Relaxed structures from a DFT study of these cases:
- Ag in place of one Si atom in the top plane of the Si-terminated Mo3Si(110) surface
- Ag in place of one Si atom 3.2 Å below the Si-terminated Mo3Si(110) surface

They can include metastable forms, forms that only their symmetry keeps from distorting, and reference structures, such as a clean host or a free molecule. Many lattices were held, and may come from another functional. Learned potentials proposed many of the starting structures, and made any amorphous part.

A slab (1 Ag, 36 Mo and 15 Si atoms), relaxed in rev-vdW-DF2 with the first 16 atoms held:
52
Lattice="8.4742 0 0 -2.8247 7.9895 0 0 0 23.9" pbc="T T F"
Si 0 0 5.5
Si 4.237 0 5.5
Si -1.412 3.995 5.5
Si 2.825 3.995 5.5
Mo 6.356 1.498 6.365
Mo 0.706 2.497 6.365
Mo 0.706 5.493 6.365
Mo 3.531 6.491 6.365
Mo 2.119 0 7.23
Mo 3.531 1.997 7.23
Mo 4.943 3.995 7.23
Mo -2.119 5.992 7.23
Mo 7.768 0.499 8.095
Mo -0.706 3.495 8.095
Mo 2.119 4.494 8.095
Mo 2.119 7.49 8.095
Si 1.408 2.002 8.933
Si 5.652 1.996 8.934
Si 0.001 5.991 8.927
Si 4.231 5.995 8.933
Mo 3.511 0.512 9.829
Mo 3.557 3.477 9.84
Mo 6.337 4.509 9.829
Mo -2.104 7.48 9.825
Mo 6.349 0.009 10.691
Mo 7.757 2 10.691
Mo 0.706 3.998 10.656
Mo 2.116 5.991 10.656
Mo 2.104 1.501 11.539
Mo 4.936 5.505 11.539
Mo -0.705 6.491 11.543
Mo 4.969 2.479 11.568
Si 4.222 0.003 12.404
Si 8.447 0.019 12.424
Si 2.831 3.99 12.395
Si 7.054 4.008 12.404
Mo 0.632 2.562 13.26
Mo 0.789 5.434 13.254
Mo 3.444 6.539 13.26
Mo 6.385 1.477 13.424
Mo 2.117 0.017 14.103
Mo 3.497 2.014 14.065
Mo 4.917 4.021 14.065
Mo 6.339 5.988 14.103
Mo 7.916 0.396 15.018
Mo -0.733 3.565 15.001
Mo 2.044 7.492 15.001
Mo 2.199 4.438 15.072
Si 0.053 5.955 15.621
Si 1.362 2.049 15.655
Si 4.172 6.023 15.654
Ag 5.59 2.038 16.1

A slab (1 Ag, 36 Mo and 15 Si atoms), relaxed in rev-vdW-DF2 with the first 16 atoms held:
52
Lattice="8.4742 0 0 -2.8247 7.9895 0 0 0 23.9" pbc="T T F"
Si 0 0 5.5
Si 4.237 0 5.5
Si -1.412 3.995 5.5
Si 2.825 3.995 5.5
Mo 6.356 1.498 6.365
Mo 0.706 2.497 6.365
Mo 0.706 5.493 6.365
Mo 3.531 6.491 6.365
Mo 2.119 0 7.23
Mo 3.531 1.997 7.23
Mo 4.943 3.995 7.23
Mo -2.119 5.992 7.23
Mo 7.768 0.499 8.095
Mo -0.706 3.495 8.095
Mo 2.119 4.494 8.095
Mo 2.119 7.49 8.095
Si 1.406 1.998 8.938
Si 5.651 1.996 8.937
Si -0.001 5.993 8.947
Si 4.234 5.998 8.938
Mo 3.514 0.523 9.837
Mo 3.552 3.481 9.834
Mo 6.328 4.502 9.837
Mo -2.084 7.465 9.803
Mo 6.32 0.012 10.652
Mo 7.745 2.027 10.652
Mo 0.71 3.993 10.672
Mo 2.122 5.989 10.672
Mo -0.672 6.467 11.543
Mo 2.148 1.529 11.554
Mo 4.947 2.494 11.571
Mo 4.923 5.455 11.554
Si 4.232 0 12.433
Si -1.414 3.999 12.433
Si 2.825 3.994 12.434
Ag -2.815 7.982 12.441
Mo 6.398 1.468 13.311
Mo 0.629 2.583 13.304
Mo 0.782 5.439 13.291
Mo 3.424 6.536 13.304
Mo 3.524 1.995 14.146
Mo 4.943 4.002 14.146
Mo -2.096 5.962 14.191
Mo -0.67 7.978 14.191
Mo -0.762 3.534 15.113
Mo 2.181 4.45 15.102
Mo 2.064 7.53 15.113
Mo 7.819 0.463 15.151
Si 5.717 1.949 15.684
Si 1.349 2.029 15.68
Si 0.068 5.944 15.683
Si 4.187 6.042 15.68
